Relaxed structures from a DFT study of Li on Zn's site in InGaZnO4 (P2/m); Ga and Zn ordered in rows

They can include metastable forms, forms that only their symmetry keeps from distorting, and reference structures, such as a clean host or a free molecule. Many lattices were held, and may come from another functional. Learned potentials proposed many of the starting structures, and made any amorphous part.

A supercell with the defect (24 Ga, 24 In, 1 Li, 96 O and 23 Zn atoms, net moment 1 μB), relaxed in HSE06:
168
Lattice="-6.6269 -7.6318 8.5523 -6.6422 7.5823 -8.6074 -3.3892 -9.5682 -8.6349" pbc="T T T"
O -9.968 -1.871 -14.95
O -13.347 -5.808 -12.835
O -6.702 -5.782 -12.8
O -8.376 -2.906 -12.82
O -9.998 -5.785 -12.695
O -11.635 -2.907 -12.712
O -10.008 -0.049 -12.677
O -8.316 2.777 -12.675
In -11.677 -4.837 -11.731
In -8.357 -4.823 -11.713
In -6.7 -1.961 -11.706
In -10.007 -1.997 -11.634
In -8.323 0.905 -11.577
O -11.703 -6.752 -10.712
O -6.72 -3.877 -10.686
O -8.35 -1.039 -10.652
O -8.357 -6.728 -10.568
O -10.009 -3.897 -10.563
Ga -14.928 -6.726 -8.69
Zn -11.657 -6.735 -8.731
Zn -5.093 -6.707 -8.692
Zn -6.69 -3.863 -8.704
Zn -8.332 -1.019 -8.663
Ga -13.375 -9.623 -8.644
Ga -8.37 -6.738 -8.629
Ga -10.015 -3.886 -8.617
Ga -5.033 -1.004 -8.604
Ga -6.674 1.86 -8.577
O -13.367 -7.723 -8.432
O -6.766 -7.717 -8.409
O -8.402 -4.856 -8.412
O -10.056 -2.007 -8.427
O -6.72 3.738 -8.381
O -9.967 -7.656 -8.32
O -11.618 -4.803 -8.319
O -4.981 -4.785 -8.291
O -6.622 -1.937 -8.282
O -8.272 0.924 -8.302
O -15.132 -6.825 -6.587
O -13.368 -9.605 -6.468
O -8.389 -6.747 -6.453
O -10.038 -3.89 -6.46
O -11.689 -1.046 -6.469
O -6.751 -9.594 -6.441
O -9.956 -9.547 -6.367
O -11.608 -6.695 -6.356
O -4.911 -6.71 -6.4
O -13.257 -3.855 -6.353
O -3.4 -3.871 -6.439
O -5.044 -1.02 -6.43
O -6.698 1.834 -6.438
O -8.342 4.691 -6.405
Ga -14.992 -10.524 -6.259
O -6.603 -3.833 -6.327
O -8.261 -0.974 -6.342
O -9.908 1.883 -6.345
O -4.928 4.773 -6.288
Ga -8.345 -10.523 -6.171
Ga -9.993 -7.669 -6.163
Ga -11.638 -4.814 -6.159
Zn -11.673 -10.54 -6.104
Zn -5.018 -10.504 -6.135
Zn -13.337 -7.68 -6.112
Zn -6.684 -7.668 -6.069
Zn -8.331 -4.811 -6.069
Ga -4.992 -4.803 -6.137
Ga -6.642 -1.946 -6.135
Ga -8.294 0.911 -6.134
Zn -6.638 3.778 -6.051
Zn -9.983 -1.957 -6.047
Zn -3.34 -1.931 -6.03
Zn -4.99 0.918 -6.043
Ga -3.375 -7.665 -5.913
O -8.358 -10.525 -4.222
O -10.001 -7.674 -4.22
O -11.644 -4.818 -4.217
O -5.004 -4.828 -4.196
O -13.296 -1.969 -4.217
O -6.659 -1.944 -4.192
O -8.3 0.906 -4.195
O -9.998 -13.396 -4.11
O -11.637 -10.528 -4.113
O -13.323 -7.649 -4.123
O -6.633 -7.626 -4.082
O -8.308 -4.79 -4.082
O -9.963 -1.93 -4.068
O -11.59 0.914 -4.089
O -4.968 0.935 -4.058
O -3.306 -1.915 -4.047
In -11.668 -12.449 -3.123
In -8.352 -12.43 -3.13
In -10.002 -9.579 -3.097
In -6.678 -9.566 -3.118
In -11.651 -6.724 -3.112
In -8.335 -6.711 -3.094
In -13.298 -3.868 -3.115
In -9.983 -3.853 -3.076
In -6.663 -3.844 -3.083
In -3.339 -3.835 -3.069
In -8.312 -0.992 -3.065
In -4.989 -0.982 -3.06
In -9.948 1.859 -3.093
In -6.635 1.873 -3.059
In -3.324 1.883 -3.052
In -5.031 -6.69 -2.981
In -11.642 -0.991 -3.046
In -1.662 -0.959 -3.005
O -11.694 -14.365 -2.115
O -6.705 -11.485 -2.113
O -8.349 -8.63 -2.103
O -10.008 -5.779 -2.095
O -11.659 -2.927 -2.088
O -5.02 -2.907 -2.072
O -6.665 -0.045 -2.064
O -8.336 -14.325 -1.999
O -9.999 -11.492 -1.986
O -11.663 -8.628 -1.998
O -13.285 -5.765 -1.974
O -3.371 -5.728 -2.027
O -8.31 -2.896 -1.954
O -5.028 -8.619 -1.938
O -6.683 -5.738 -1.942
O -1.678 -2.89 -1.936
O -9.955 -0.03 -1.95
O -3.335 -0.015 -1.929
Zn -6.666 -11.456 -0.132
Zn -8.33 -8.614 -0.112
Zn -9.983 -5.754 -0.108
Zn -11.638 -2.873 -0.101
Zn -4.991 -2.88 -0.083
Li -13.273 -0.159 -0.139
Zn -6.64 -0.03 -0.075
O -9.927 -15.29 -0.015
Ga -10.009 -11.488 -0.048
Ga -5.029 -8.617 0.007
Ga -6.682 -5.751 0.007
Zn -3.343 -5.728 -0.039
Ga -8.326 -2.897 -0.009
Ga -1.686 -2.858 0.013
Ga -3.314 -0.043 0.015
O -10.049 -9.609 0.145
O -8.381 -12.449 0.167
O -11.694 -6.758 0.161
O -5.068 -6.73 0.18
O -6.711 -3.868 0.198
O -8.359 -1.015 0.191
O -1.736 -1.01 0.234
O -6.632 -9.539 0.295
O -8.28 -6.68 0.288
O -9.927 -3.819 0.286
O -3.286 -3.79 0.333
O -11.561 -0.966 0.323
O -4.933 -0.946 0.319
O -6.695 -5.772 2.144
O -8.343 -2.91 2.148
O -8.258 -8.574 2.238
O -9.907 -5.714 2.241
O -4.922 -2.838 2.283
Ga -8.3 -6.692 2.447
Ga -9.946 -3.83 2.439
Zn -8.331 -12.436 2.498
Ga -6.651 -9.55 2.454
Zn -4.987 -6.69 2.543
Zn -6.638 -3.83 2.536
Ga -3.302 -3.806 2.461
O -8.31 -6.694 4.384
In -6.635 -5.754 5.512
O -6.659 -7.633 6.526
